Relaxed structures: Fm-3m PbSe(100) on Fm-3m NaBr(100)

1 cell of PbSe(100) on 1 of NaBr(100), with [01-1] along [011]; the film is strained by −4.2% and −4.2% in the plane and +1.1% along its normal. The learned potential PET-MAD placed the film on the substrate, for up to three pairs of terminations. DFT then relaxed up to 6 Å on each side of the interface, with the rest of the substrate held and the rest of the film rigid, and the same atoms of each slab alone.

The interface (7 Br, 7 Na, 8 Pb and 8 Se atoms), relaxed in r2SCAN+rVV10:
30
Lattice="4.165 0 0 0 4.165 0 0 0 56" pbc="T T F"
Br 2.084 2.077 6.732
Na 0.003 4.162 6.861
Na 2.091 2.085 9.722
Br 0 4.162 9.76
Na 0 0 12.692
Br 2.083 2.083 12.692
Br 0 0 15.638
Na 2.083 2.083 15.638
Na 0 0 18.583
Br 2.083 2.083 18.583
Br 0.002 0.007 21.545
Na 2.086 2.09 21.511
Na 4.163 0.013 24.518
Br 2.081 2.095 24.459
Se 4.157 0.02 27.553
Pb 2.075 2.102 27.678
Pb 4.156 0.022 30.629
Se 2.074 2.104 30.683
Se 4.158 0.02 33.766
Pb 2.075 2.102 33.766
Pb 4.158 0.02 36.872
Se 2.075 2.102 36.872
Se 4.158 0.02 39.978
Pb 2.075 2.102 39.978
Pb 4.158 0.02 43.083
Se 2.075 2.102 43.083
Se 4.158 0.016 46.282
Pb 2.076 2.099 46.278
Pb 4.153 0.025 49.24
Se 2.072 2.108 49.228

The strained slab of Fm-3m PbSe(100) alone (8 Pb and 8 Se atoms), relaxed in r2SCAN+rVV10:
16
Lattice="4.165 0 0 0 4.165 0 0 0 35.84" pbc="T T F"
Se 4.151 0.025 7.124
Pb 2.066 2.107 7.104
Pb 4.153 0.025 10.061
Se 2.071 2.107 10.05
Se 4.153 0.024 13.262
Pb 2.071 2.107 13.262
Pb 4.153 0.024 16.367
Se 2.071 2.107 16.367
Se 4.153 0.024 19.473
Pb 2.071 2.107 19.473
Pb 4.153 0.024 22.579
Se 2.071 2.107 22.579
Se 4.153 0.02 25.778
Pb 2.071 2.104 25.773
Pb 4.148 0.03 28.736
Se 2.067 2.112 28.723
